Relaxed structures: F-43m ZnTe(110) on Fm-3m Cs2PbCl6(110)

3 cells of ZnTe(110) on 1 of Cs2PbCl6(110), with [1-1-2] along [1-10]; the film is strained by −1.6% and −1.6% in the plane and +1.2% along its normal. The learned potential PET-MAD placed the film on the substrate, for up to three pairs of terminations. DFT then relaxed up to 6 Å on each side of the interface, with the rest of the substrate held and the rest of the film rigid, and the same atoms of each slab alone.

The interface (30 Cl, 10 Cs, 5 Pb, 27 Te and 27 Zn atoms), relaxed in r2SCAN+rVV10:
99
Lattice="7.3373 0 0 0 10.3765 0 0 0 51.2" pbc="T T F"
Cl 5.481 -0.001 6.629
Cl 1.843 10.371 6.628
Pb 7.332 10.374 8.323
Cl 7.333 2.543 8.401
Cl 7.326 7.827 8.4
Cs 3.665 2.471 8.468
Cs 3.667 7.899 8.463
Cl 1.89 5.188 10.233
Cl 5.441 5.185 10.229
Cl 1.765 10.373 10.184
Cl 5.565 10.373 10.188
Cs 0 2.594 12.06
Cl 3.669 2.644 12.06
Pb 3.669 5.188 12.06
Cl 3.669 7.732 12.06
Cs 0 7.782 12.06
Cl 1.799 0 13.929
Cl 5.538 0 13.929
Cl 1.87 5.188 13.859
Cl 5.468 5.188 13.859
Pb 0 0 15.728
Cl 0 2.544 15.728
Cs 3.669 2.594 15.728
Cl 0 7.832 15.728
Cs 3.669 7.782 15.728
Cl 1.799 0 17.527
Cl 5.538 0 17.527
Cl 1.87 5.188 17.598
Cl 5.468 5.188 17.598
Cl 3.657 2.65 19.355
Pb 3.67 5.206 19.376
Cl 3.677 7.735 19.41
Cs 0.003 7.839 19.418
Cs 7.333 2.474 19.514
Cl 1.883 5.199 21.21
Cl 5.492 5.165 21.174
Cl 5.489 10.107 21.554
Cl 1.795 9.975 21.713
Cs 3.663 2.45 22.796
Cl 0.03 2.7 23.074
Cs 3.8 7.51 23.12
Pb 7.291 0.111 23.505
Cl 4.709 4.573 25.219
Cl 6.982 7.701 25.159
Cl 2.324 0.643 25.429
Te 0.96 4.301 26.786
Te 5.9 0.832 26.88
Zn 3.453 5.119 26.949
Zn 5.95 8.563 26.943
Zn 1.062 1.681 26.986
Te 3.432 7.775 26.989
Zn 7.229 5.072 28.993
Zn 4.772 1.646 29.05
Zn 2.295 8.595 29.12
Te 2.264 0.848 29.206
Te 4.703 4.283 29.154
Te 7.149 7.721 29.161
Te 5.909 0.845 31.318
Zn 1.035 1.713 31.318
Te 1.003 4.321 31.305
Zn 3.488 5.137 31.288
Te 3.464 7.757 31.34
Zn 5.936 8.602 31.287
Te 2.234 0.86 33.487
Zn 4.703 1.708 33.487
Te 4.68 4.319 33.487
Zn 7.149 5.167 33.487
Te 7.126 7.777 33.487
Zn 2.258 8.626 33.487
Te 5.903 0.86 35.665
Zn 1.035 1.708 35.665
Te 1.012 4.319 35.665
Zn 3.48 5.167 35.665
Te 3.457 7.777 35.665
Zn 5.926 8.626 35.665
Te 2.234 0.86 37.843
Zn 4.703 1.708 37.843
Te 4.68 4.319 37.843
Zn 7.149 5.167 37.843
Te 7.126 7.777 37.843
Zn 2.258 8.626 37.843
Te 5.889 0.871 40.037
Zn 1.027 1.715 39.989
Te 0.997 4.33 40.037
Zn 3.473 5.174 39.989
Te 3.443 7.789 40.037
Zn 5.918 8.633 39.989
Te 2.245 0.856 42.153
Te 4.691 4.315 42.153
Te 7.137 7.774 42.153
Zn 4.728 1.695 42.283
Zn 7.174 5.154 42.283
Zn 2.283 8.612 42.283
Zn 0.653 1.986 43.827
Zn 3.099 5.445 43.827
Zn 5.545 8.904 43.827
Te 5.767 0.966 44.579
Te 0.875 4.425 44.579
Te 3.321 7.884 44.579

The strained slab of F-43m ZnTe(110) alone (27 Te and 27 Zn atoms), relaxed in r2SCAN+rVV10:
54
Lattice="7.3373 0 0 0 10.3765 0 0 0 32" pbc="T T F"
Te 5.802 0.926 7.086
Te 0.91 4.383 7.087
Te 3.356 7.845 7.086
Zn 0.687 1.947 7.838
Zn 3.131 5.407 7.841
Zn 5.578 8.866 7.839
Zn 4.763 1.654 9.383
Zn 7.209 5.113 9.383
Zn 2.318 8.573 9.383
Te 2.28 0.818 9.513
Te 4.726 4.275 9.514
Te 7.172 7.734 9.514
Te 5.925 0.829 11.626
Te 1.034 4.288 11.626
Te 3.479 7.747 11.626
Zn 1.063 1.674 11.677
Zn 3.508 5.133 11.678
Zn 5.954 8.591 11.677
Te 2.274 0.816 13.822
Zn 4.743 1.665 13.822
Te 4.72 4.275 13.822
Zn 7.189 5.123 13.822
Te 7.166 7.734 13.822
Zn 2.297 8.582 13.822
Te 5.943 0.816 16
Zn 1.074 1.665 16
Te 1.051 4.275 16
Zn 3.52 5.123 16
Te 3.497 7.734 16
Zn 5.966 8.582 16
Te 2.274 0.816 18.178
Zn 4.743 1.665 18.178
Te 4.72 4.275 18.178
Zn 7.189 5.123 18.178
Te 7.166 7.734 18.178
Zn 2.297 8.582 18.178
Zn 1.067 1.671 20.323
Zn 3.512 5.13 20.323
Zn 5.958 8.589 20.323
Te 5.929 0.828 20.372
Te 1.037 4.287 20.372
Te 3.483 7.745 20.372
Te 2.285 0.812 22.488
Te 4.731 4.271 22.488
Te 7.177 7.73 22.488
Zn 4.768 1.651 22.618
Zn 7.214 5.11 22.618
Zn 2.322 8.569 22.618
Zn 0.693 1.942 24.162
Zn 3.139 5.401 24.162
Zn 5.585 8.86 24.162
Te 5.806 0.922 24.914
Te 0.915 4.381 24.914
Te 3.361 7.84 24.914
